Relaxed point defects in Sr10PbHfBi4O24 (P-1)

Each is one defect in a periodic cell, named by the atoms that it adds and removes. Nearby atoms may have rearranged, and its site needn't be the most stable one. Unless it was free, the lattice is the bulk crystal's, which may come from another functional.

Na in place of one Sr atom (Bi8Hf2NaO48Pb2Sr19, charge +1), loosely relaxed in r2SCAN:
80
Lattice="-11.8176 0.0225 0.007 -5.8915 -6.0291 -8.4113 -5.9031 -6.0566 8.4377" pbc="T T T"
Sr -17.594 -5.978 -8.205
O -16.019 -7.106 -6.604
Sr -9.19 -5.717 -6.376
O -12.178 -6.324 -6.056
O -6.882 -6.259 -6.108
Na -14.411 -5.589 -6.009
O -16.138 -7.159 -5.104
O -10.592 -4.293 -4.58
O -9.947 -7.316 -4.488
O -5.041 -4.273 -4.518
Bi -6.091 -6.011 -4.255
Sr -14.774 -3.086 -4.275
Hf -8.865 -9.057 -4.164
Pb -8.881 -3.018 -4.181
Bi -11.742 -6.116 -4.063
O -18.945 -7.872 -3.785
O -13.382 -4.918 -3.659
O -7.716 -4.755 -3.605
O -12.789 -7.787 -3.528
O -9.355 -8.83 -2.184
O -17.223 -6.004 -2.156
Sr -5.876 -3.268 -2.186
Sr -8.75 -6.395 -2.071
Sr -11.988 -3.269 -2.105
Sr -11.87 -9.444 -1.978
Sr -17.76 -9.315 -2.048
O -15.341 -8.729 -1.992
Sr -14.647 -6.282 -1.992
O -11.123 -5.721 -2.029
O -3.425 -2.864 -1.964
O -9.528 -2.781 -2.019
O -19.596 -10.634 -0.708
O -7.366 -1.845 -0.574
O -7.485 -4.872 -0.549
O -13.677 -10.72 -0.415
O -18.915 -7.688 -0.388
O -13.055 -7.772 -0.342
O -13.563 -4.807 -0.264
O -13.044 -1.919 -0.267
Bi -8.724 -3.266 -0.066
Sr -17.847 -12.051 0.046
Bi -14.811 -9.021 -0.008
Bi -8.845 -9.04 -0.049
Hf -17.667 -6.07 -0.034
Pb -11.748 -6.036 0.031
Bi -14.776 -3.012 0.044
O -10.686 -9.879 0.263
O -15.995 -7.207 0.337
O -9.859 -7.088 0.323
O -4.666 -4.391 0.276
O -16.498 -10.118 0.44
O -10.616 -4.102 0.357
O -4.166 -1.42 0.455
O -20.014 -9.245 1.889
O -8.082 -3.486 1.856
O -6.203 -6.169 2.021
O -14.28 -9.201 2.109
Sr -11.809 -8.76 2.15
O -12.431 -6.238 2.087
Sr -14.864 -5.75 2.066
Sr -11.964 -2.799 2.135
Sr -5.702 -2.793 2.104
Sr -17.627 -8.744 2.175
O -14.457 -3.217 2.184
Sr -8.75 -5.897 2.273
O -10.711 -4.319 3.615
O -10.25 -7.267 3.714
O -15.88 -7.225 3.804
O -4.613 -4.281 3.868
Bi -11.806 -5.97 4.14
Sr -8.803 -2.968 4.111
Bi -17.629 -6.037 4.256
O -18.697 -7.794 4.473
O -7.554 -4.993 4.548
O -13.572 -4.71 4.464
O -13.048 -7.758 4.607
O -11.273 -5.815 6.128
Sr -14.623 -6.283 6.152
O -17.07 -5.889 6.248
Sr -8.792 -6.336 6.35

Na in place of one Sr atom (Bi8Hf2NaO48Pb2Sr19, charge +3), loosely relaxed in r2SCAN:
80
Lattice="-11.8176 0.0225 0.007 -5.8915 -6.0291 -8.4113 -5.9031 -6.0566 8.4377" pbc="T T T"
Sr -15.056 -6.004 -6.33
O -6.347 -6.1 -6.205
Sr -8.803 -5.965 -6.229
O -12.501 -5.702 -6.223
O -10.393 -4.439 -4.707
O -10.098 -7.386 -4.597
O -16.155 -7.186 -4.427
O -4.727 -4.355 -4.394
O -12.862 -7.654 -4.237
Bi -5.967 -6.003 -4.174
Sr -14.808 -9.077 -4.128
Bi -11.683 -5.995 -4.089
O -19.088 -7.696 -3.91
O -7.607 -4.733 -3.714
O -13.195 -4.77 -3.482
Sr -11.704 -9.038 -2.447
Sr -17.796 -9.117 -2.298
O -9.267 -8.795 -2.227
Sr -14.923 -5.981 -2.193
Sr -5.914 -3.314 -2.126
O -9.382 -2.985 -2.141
O -11.171 -6.259 -2.042
Sr -8.684 -6.252 -2.01
O -17.429 -5.96 -1.978
O -3.445 -2.996 -1.955
Sr -11.879 -3.254 -1.92
O -15.344 -8.511 -1.836
O -19.361 -10.583 -0.838
O -7.168 -1.825 -0.515
O -18.963 -7.693 -0.394
O -12.784 -8.187 -0.272
O -13.573 -4.926 -0.291
O -13.133 -1.873 -0.272
O -14.69 -10.933 -0.165
Bi -20.563 -9.083 -0.16
O -7.527 -4.829 -0.23
Sr -11.934 -11.871 -0.112
Bi -8.804 -3.02 -0.074
Pb -11.766 -6.151 0.039
Bi -14.722 -8.879 0.071
Hf -17.753 -6.083 0.108
Bi -14.787 -3.072 0.069
O -10.546 -4.329 0.24
O -10.09 -1.392 0.239
O -4.592 -4.536 0.356
O -9.883 -7.365 0.473
O -4.22 -1.551 0.623
O -10.242 -10.248 0.674
O -16.124 -7.422 0.663
O -18.261 -10.374 1.78
O -19.555 -9.711 1.891
O -8.384 -3.111 1.932
Sr -11.754 -2.643 1.918
Sr -5.892 -2.882 2.027
O -14.187 -9.315 2.103
O -12.449 -6.439 2.059
O -6.324 -6.112 2.147
Sr -14.836 -5.735 2.123
Sr -8.885 -5.645 2.093
Sr -11.652 -8.858 2.247
O -14.235 -3.203 2.153
Na -17.389 -8.426 2.532
O -10.781 -4.308 3.412
O -10.117 -7.184 3.748
O -4.592 -4.209 3.72
O -15.825 -7.188 3.902
Sr -20.467 -9.048 4.126
Bi -11.796 -5.956 4.078
Hf -14.74 -3.014 4.148
Pb -14.718 -9.039 4.211
Bi -17.592 -5.952 4.284
O -13.579 -4.703 4.465
O -12.945 -7.749 4.617
O -7.47 -4.858 4.675
O -18.629 -7.663 4.805
O -11.134 -5.584 6.005
Sr -8.807 -6.444 6.155
O -16.92 -5.467 6.178
Sr -14.618 -6.313 6.262
Sr -11.652 -5.96 8.277

Na in place of one Sr atom (Bi8Hf2NaO48Pb2Sr19, atomic moments summing to 0.9 μB), loosely relaxed in r2SCAN:
80
Lattice="-11.8176 0.0225 0.007 -5.8915 -6.0291 -8.4113 -5.9031 -6.0566 8.4377" pbc="T T T"
Sr -17.593 -5.989 -8.209
O -16.016 -7.108 -6.576
Sr -9.179 -5.71 -6.36
O -12.204 -6.346 -6.067
O -6.879 -6.279 -6.118
Na -14.409 -5.594 -6.009
O -16.154 -7.179 -5.079
O -10.611 -4.314 -4.612
O -9.951 -7.318 -4.499
O -5.032 -4.283 -4.533
Bi -6.096 -6.014 -4.258
Sr -14.775 -3.074 -4.273
Hf -8.865 -9.049 -4.16
Pb -8.891 -3.014 -4.191
Bi -11.756 -6.118 -4.077
O -18.945 -7.873 -3.783
O -13.401 -4.922 -3.663
O -7.719 -4.781 -3.629
O -12.796 -7.79 -3.522
O -9.352 -8.813 -2.181
Sr -5.913 -3.289 -2.183
Sr -17.769 -9.305 -2.051
O -17.23 -6.003 -2.15
Sr -11.943 -3.291 -2.107
O -9.495 -2.791 -2.125
Sr -11.857 -9.441 -1.98
O -15.35 -8.725 -1.982
Sr -8.769 -6.355 -2.036
Sr -14.659 -6.285 -1.998
O -11.152 -5.753 -2.046
O -3.461 -2.84 -1.968
O -19.598 -10.64 -0.713
O -7.265 -1.833 -0.639
O -7.496 -4.844 -0.503
O -13.68 -10.715 -0.411
O -18.915 -7.684 -0.382
O -13.053 -7.775 -0.34
O -13.625 -4.817 -0.265
O -13.027 -1.94 -0.29
Sr -17.826 -12.041 0.041
Bi -14.814 -9.011 0
Bi -8.847 -9.045 -0.045
Hf -17.694 -6.045 -0.028
Pb -11.764 -6.034 0.048
Bi -8.735 -3.163 -0.005
Bi -2.959 -3.033 0.024
O -10.687 -9.899 0.263
O -16.002 -7.197 0.342
O -9.864 -7.134 0.334
O -4.679 -4.376 0.281
O -10.658 -4.209 0.379
O -16.497 -10.103 0.454
O -4.126 -1.391 0.458
O -20.005 -9.278 1.89
O -8.007 -3.486 1.924
O -6.221 -6.17 2.026
O -14.266 -9.207 2.113
O -12.467 -6.264 2.11
Sr -14.876 -5.73 2.057
Sr -11.966 -2.812 2.121
Sr -5.683 -2.784 2.103
Sr -11.793 -8.757 2.155
Sr -17.636 -8.73 2.176
Sr -8.761 -5.853 2.227
O -14.456 -3.212 2.183
O -10.72 -4.312 3.607
O -10.225 -7.242 3.694
O -15.89 -7.201 3.761
O -4.619 -4.269 3.878
Bi -11.802 -5.972 4.138
Sr -8.796 -2.985 4.127
Bi -17.626 -6.04 4.259
O -18.68 -7.807 4.492
O -13.572 -4.699 4.478
O -13.021 -7.751 4.591
O -7.552 -5.008 4.583
Sr -14.6 -6.312 6.144
O -11.244 -5.778 6.12
O -17.049 -5.888 6.25
Sr -8.789 -6.344 6.356

Na in place of one Sr atom (Bi8Hf2NaO48Pb2Sr19, charge +2, atomic moments summing to 0.9 μB), loosely relaxed in r2SCAN:
80
Lattice="-11.8176 0.0225 0.007 -5.8915 -6.0291 -8.4113 -5.9031 -6.0566 8.4377" pbc="T T T"
Sr -17.634 -5.979 -8.226
O -15.887 -7.141 -6.437
Sr -9.17 -5.739 -6.394
O -12.082 -6.316 -6.072
O -6.81 -6.344 -6.077
Na -14.22 -5.494 -6.096
O -15.915 -6.891 -5.111
O -10.578 -4.28 -4.588
O -9.906 -7.293 -4.452
O -5.07 -4.315 -4.525
Sr -14.796 -3.096 -4.286
Hf -8.887 -9.069 -4.152
Bi -6.193 -5.994 -4.171
Pb -8.884 -3.004 -4.193
Bi -11.715 -6.112 -4.067
O -18.918 -7.892 -3.766
O -13.366 -4.918 -3.692
O -12.761 -7.796 -3.567
O -7.761 -4.747 -3.54
O -9.357 -8.857 -2.166
O -17.211 -6.011 -2.163
Sr -5.852 -3.226 -2.165
Sr -12.007 -3.256 -2.125
Sr -11.874 -9.445 -1.981
Sr -17.748 -9.326 -2.026
O -15.322 -8.722 -1.988
Sr -8.789 -6.425 -2.032
Sr -14.643 -6.27 -1.996
O -11.139 -5.71 -2.023
O -3.388 -2.875 -1.974
O -9.554 -2.749 -2.036
O -19.611 -10.673 -0.66
O -7.37 -1.851 -0.586
O -7.494 -4.9 -0.539
O -13.681 -10.737 -0.416
O -18.924 -7.694 -0.384
O -13.042 -7.785 -0.327
O -13.575 -4.82 -0.247
O -13.033 -1.944 -0.226
Bi -8.724 -3.291 -0.134
Bi -8.844 -9.059 -0.043
Bi -14.802 -9.025 -0.002
Hf -17.665 -6.08 -0.018
Pb -11.756 -6.029 0.027
Bi -14.783 -3.024 0.041
O -10.672 -9.924 0.289
O -16.002 -7.213 0.343
O -9.892 -7.109 0.337
O -4.679 -4.389 0.257
O -16.49 -10.119 0.432
O -10.617 -4.074 0.357
O -4.166 -1.438 0.44
O -8.16 -3.41 1.831
O -20.009 -9.214 1.893
O -6.208 -6.141 2.02
O -14.258 -9.22 2.109
Sr -11.799 -8.736 2.134
O -12.426 -6.19 2.088
Sr -14.872 -5.759 2.062
Sr -12.049 -2.878 2.124
Sr -5.729 -2.806 2.105
Sr -17.621 -8.74 2.172
O -14.496 -3.226 2.192
Sr -8.756 -5.883 2.262
O -10.723 -4.282 3.641
O -10.254 -7.257 3.71
O -15.902 -7.223 3.788
O -4.622 -4.278 3.896
Bi -11.805 -5.959 4.143
Sr -8.792 -2.974 4.128
Bi -17.642 -6.039 4.256
O -18.734 -7.776 4.463
O -7.55 -4.966 4.532
O -13.564 -4.698 4.472
O -13.056 -7.756 4.6
Sr -14.637 -6.273 6.15
O -11.26 -5.833 6.122
Sr -8.776 -6.344 6.314
O -17.103 -5.908 6.255
Sr -11.929 -6.04 8.432

Na in place of one Sr atom (Bi32Hf8NaO192Pb8Sr79, charge -1), relaxed in r2SCAN:
320
Lattice="-11.7946 -12.0857 0.0264 11.8406 -12.1306 0.0124 11.806 -0.0499 16.842" pbc="T T T"
Sr 0.042 -24.207 0.042
Pb 0.036 -18.153 0.03
Bi -3.008 -9.017 0.037
Bi 8.803 -9.036 0.033
Bi 8.871 -15.173 0.08
Bi -2.933 -15.146 0.094
Sr 0.096 -12.071 0.074
Sr 5.847 -12.083 0.061
O 1.144 -9.944 0.219
O 1.882 -7.173 0.323
O 1.233 -4.248 0.35
O 1.268 -22.189 0.368
O -4.199 -19.328 0.418
O 1.884 -19.329 0.361
O -4.65 -16.478 0.403
O 7.16 -16.504 0.4
O 1.271 -16.39 0.388
O -4.228 -7.224 0.403
O -9.869 -13.466 0.519
O 1.94 -13.541 0.506
O -4.056 -13.51 0.634
O 7.75 -13.519 0.59
O -4.636 -10.15 0.572
O 7.184 -10.181 0.566
O 3.587 -21.399 1.937
O 3.68 -15.499 1.945
O 3.554 -9.273 1.875
O 3.619 -3.361 1.933
Sr 0.077 -14.779 2.035
Sr 0.036 -2.694 2.018
O -0.619 -18.406 2.106
O 5.54 -18.299 2.078
Sr -3.028 -17.862 2.086
Sr -5.776 -14.889 2.125
Sr 6.059 -14.894 2.118
Sr -3.086 -11.799 2.15
Sr 8.716 -11.832 2.137
O 9.462 -9.258 2.109
O -2.366 -9.22 2.123
Sr 0.102 -8.767 2.122
O -0.63 -6.303 2.086
O 5.523 -6.185 2.053
Sr -3.039 -5.763 2.067
Sr 2.979 -5.796 2.144
Sr 0.126 -20.875 2.151
Sr 2.996 -17.887 2.159
O -2.431 -15.361 2.215
O 9.37 -15.376 2.204
Na 3.038 -12.124 2.194
Sr -8.893 -11.804 2.168
Sr -5.849 -8.761 2.193
Sr 5.947 -8.8 2.185
O -0.725 -12.351 2.302
O 11.111 -12.378 2.287
O -6.469 -12.406 2.35
O 5.395 -12.436 2.385
O 1.041 -16.381 3.614
O 1.017 -4.294 3.585
O 1.621 -19.292 3.735
O -4.103 -7.283 3.732
O 7.718 -7.306 3.722
O 1.616 -7.209 3.734
O -4.578 -16.372 3.811
O 7.243 -16.388 3.8
O -4.693 -10.395 3.826
O 7.159 -10.418 3.821
O -4.097 -13.419 3.89
O 7.744 -13.437 3.911
O 13.474 -13.193 3.869
O 1.658 -13.124 3.915
O 12.775 -10.377 3.874
O 0.796 -10.246 3.986
Bi -0.002 -18.062 4.149
Bi -0.014 -5.977 4.135
Sr 2.986 -21.194 4.241
Bi 6.029 -18.16 4.226
Hf 8.89 -15.153 4.237
Hf -2.926 -15.124 4.238
Sr 2.985 -15.094 4.204
Bi -0.082 -12.091 4.236
Bi 11.738 -12.138 4.231
Sr 2.949 -9.218 4.157
Pb -2.944 -9.082 4.236
Pb 8.875 -9.102 4.219
Bi 6.004 -6.071 4.2
Sr 2.951 -3.034 4.214
Bi -5.864 -12.189 4.323
Bi 5.957 -12.208 4.346
O 4.932 -7.823 4.535
O 4.985 -19.917 4.58
O 4.299 -17.092 4.584
O 10.054 -16.868 4.575
O -1.776 -16.847 4.585
O 10.601 -7.768 4.621
O 4.283 -4.993 4.562
O -1.291 -13.893 4.676
O 10.546 -13.927 4.667
O -1.855 -10.903 4.727
O 10.035 -10.893 4.726
O -1.238 -7.727 4.652
O 4.348 -23.097 4.753
O 4.893 -1.781 4.847
O 4.916 -13.875 4.919
O 4.407 -10.953 4.879
O 0.599 -17.857 6.122
O 0.592 -5.76 6.107
O 6.642 -17.933 6.177
Sr 3.019 -6.403 6.235
O 6.612 -5.853 6.155
Sr 5.847 -21.509 6.33
Sr 9.03 -18.474 6.32
Sr 3.028 -18.44 6.298
Sr -0.077 -15.368 6.344
Sr 11.735 -15.413 6.345
O -3.438 -14.905 6.265
O 8.398 -14.932 6.264
Sr 2.952 -12.396 6.318
Sr 14.777 -12.419 6.307
Sr -0.037 -9.374 6.271
Sr 5.837 -9.385 6.313
Sr 11.781 -9.406 6.253
O -3.536 -8.908 6.345
O 8.306 -8.936 6.332
Sr 9.006 -6.372 6.299
Sr 5.888 -15.487 6.444
Sr -2.842 -12.405 6.401
Sr 9.002 -12.429 6.383
O 0.395 -11.987 6.403
O 12.233 -12.008 6.38
O 6.621 -11.875 6.387
O -5.249 -11.849 6.372
Sr 5.86 -3.391 6.403
O 2.393 -20.99 6.543
O 2.323 -14.83 6.509
O 2.39 -8.922 6.507
O 2.282 -2.7 6.493
O 10.007 -16.778 7.844
O 9.976 -4.667 7.816
O -1.267 -7.987 7.895
O 10.569 -8.021 7.879
O 3.972 -4.692 7.922
O 4.006 -16.794 7.968
O 10.164 -10.954 8.05
O 4.713 -20.202 8.117
O 4.7 -13.916 8.109
O -1.207 -13.786 8.072
O 10.623 -13.808 8.062
O 4.069 -10.973 8.139
O 15.891 -10.979 8.097
O -1.67 -10.93 8.065
O 4.686 -8.097 8.104
O 4.67 -1.807 8.067
Sr 0.024 -18.163 8.448
Sr 5.935 -18.184 8.45
Bi -2.925 -15.107 8.385
Bi 8.901 -15.129 8.385
Pb 17.738 -12.151 8.431
Hf 0.009 -12.114 8.441
Pb 5.932 -12.126 8.437
Hf 11.837 -12.139 8.439
Bi 8.946 -9.16 8.414
Bi -2.882 -9.136 8.425
Sr 0.008 -6.062 8.432
Sr 5.904 -6.074 8.431
Bi 2.903 -15.092 8.466
Bi 14.719 -15.122 8.454
Bi 2.949 -9.14 8.489
Bi 14.766 -9.146 8.489
O 7.172 -22.455 8.819
O 7.165 -16.168 8.785
O -4.05 -13.278 8.785
O 1.682 -13.305 8.836
O 7.778 -13.304 8.785
O 13.511 -13.323 8.83
O 1.226 -10.453 8.828
O 13.048 -10.47 8.81
O 7.161 -10.344 8.808
O 7.13 -4.056 8.756
O 7.838 -7.464 8.92
O 1.865 -19.58 9.045
O 7.851 -19.577 8.956
O 13.095 -16.252 9.001
O 1.282 -16.23 9.007
O 1.836 -7.495 9.025
O 9.448 -3.265 10.33
O 9.555 -21.543 10.389
O 9.483 -15.375 10.355
O 9.54 -9.432 10.365
Sr 5.949 -8.772 10.448
Sr 5.972 -20.877 10.474
O 15.374 -15.344 10.538
O 5.283 -12.375 10.517
O 17.096 -12.398 10.507
O 11.432 -12.269 10.493
O -0.393 -12.244 10.506
Sr 14.688 -11.851 10.493
Sr 2.872 -11.838 10.497
Sr 0.113 -8.853 10.537
Sr 11.933 -8.862 10.52
Sr 2.811 -5.784 10.547
Sr 5.993 -2.739 10.544
Sr 2.837 -17.877 10.567
Sr 8.841 -17.91 10.592
O 3.553 -15.307 10.551
Sr 11.884 -14.866 10.62
Sr 0.061 -14.844 10.625
Sr 6.017 -14.847 10.561
Sr 8.889 -11.854 10.57
Sr -2.937 -11.832 10.577
O 3.448 -9.328 10.622
O 15.265 -9.347 10.604
Sr 8.813 -5.801 10.574
O 5.222 -18.424 10.72
O 11.241 -6.38 10.746
O 5.195 -6.325 10.703
O 11.27 -18.503 10.775
O 6.923 -10.358 12.023
O 6.947 -22.467 12.053
O 7.517 -13.268 12.139
O 7.488 -1.155 12.132
O 1.245 -16.478 12.249
O 13.064 -16.512 12.237
O 1.821 -13.354 12.163
O 13.642 -13.38 12.153
O 13.121 -10.355 12.205
O 1.308 -10.334 12.22
O 7.571 -19.25 12.312
O 6.873 -16.428 12.318
O 1.805 -7.383 12.301
O 13.614 -7.4 12.265
O 7.547 -7.146 12.289
O 6.85 -4.326 12.292
Pb 14.789 -15.186 12.646
Bi 0.102 -12.116 12.649
Bi 11.926 -12.14 12.642
Bi 17.701 -12.063 12.563
Bi 5.896 -12.043 12.565
Hf 2.96 -9.102 12.646
Sr 8.868 -9.114 12.643
Hf 14.767 -9.113 12.642
Sr 8.858 -3.054 12.633
Sr 8.895 -21.218 12.666
Bi 11.872 -18.288 12.748
Bi 5.837 -18.189 12.669
Pb 2.971 -15.152 12.659
Sr 8.883 -15.163 12.657
Bi 11.847 -6.174 12.719
Bi 5.814 -6.089 12.651
O -0.923 -13.884 12.996
O 10.897 -13.907 12.988
O 16.518 -13.857 13.04
O -1.636 -11.065 13.017
O 10.186 -11.089 12.997
O 4.117 -10.819 12.994
O 15.919 -10.844 12.955
O 15.945 -16.981 13.146
O 4.702 -13.825 13.063
O 4.609 -7.871 13.081
O 16.425 -7.885 13.058
O 10.222 -4.952 13.143
O 10.247 -17.065 13.167
O 4.126 -16.946 13.156
O 10.838 -19.97 13.292
O 10.804 -7.852 13.252
O 18.283 -11.863 14.544
O 6.506 -11.833 14.537
O 0.722 -11.879 14.597
O 12.531 -11.917 14.595
O 14.265 -8.855 14.635
Sr 8.882 -18.472 14.75
Sr 5.887 -15.459 14.694
Sr 17.704 -15.483 14.676
O 14.215 -15.039 14.75
Sr 14.925 -12.463 14.715
Sr 3.105 -12.427 14.737
Sr 8.951 -12.424 14.745
Sr 20.707 -12.44 14.736
Sr 17.627 -9.361 14.736
O 2.462 -8.869 14.673
Sr 8.865 -6.37 14.729
Sr 11.716 -3.371 14.732
Sr 14.89 -18.496 14.809
O 6.34 -18.059 14.81
O 12.486 -17.949 14.793
Sr 11.75 -15.467 14.762
O 2.386 -14.994 14.766
Sr 11.766 -9.454 14.828
Sr 5.813 -9.352 14.76
Sr 14.868 -6.379 14.797
O 6.317 -5.961 14.795
O 12.459 -5.837 14.765
Sr 11.801 -21.565 14.865
O 8.237 -20.898 14.946
O 8.21 -8.797 14.925
O 8.271 -2.864 14.934
O 8.297 -14.958 14.961
O 15.902 -10.69 16.122
O 4.657 -14.07 16.306
O 16.487 -14.107 16.285
O 4.078 -10.722 16.254
O 9.91 -10.765 16.393
O 21.721 -10.777 16.364
O 16.506 -7.758 16.45
O 16.063 -4.908 16.447
O 10.608 -19.981 16.522
O 10.001 -17.022 16.537
O 16.079 -17.037 16.459
O 10.603 -14.136 16.539
O 4.693 -7.754 16.472
O 10.556 -7.849 16.476
O 9.975 -4.917 16.526
O 10.573 -2.053 16.516
Bi 14.873 -15.245 16.845
Bi 2.973 -9.073 16.795
Bi 14.774 -9.106 16.769
Pb 11.828 -6.099 16.848
Hf 5.926 -18.199 16.865
Bi 3.041 -15.214 16.851
Sr 5.917 -12.14 16.863
Hf 5.909 -6.087 16.851
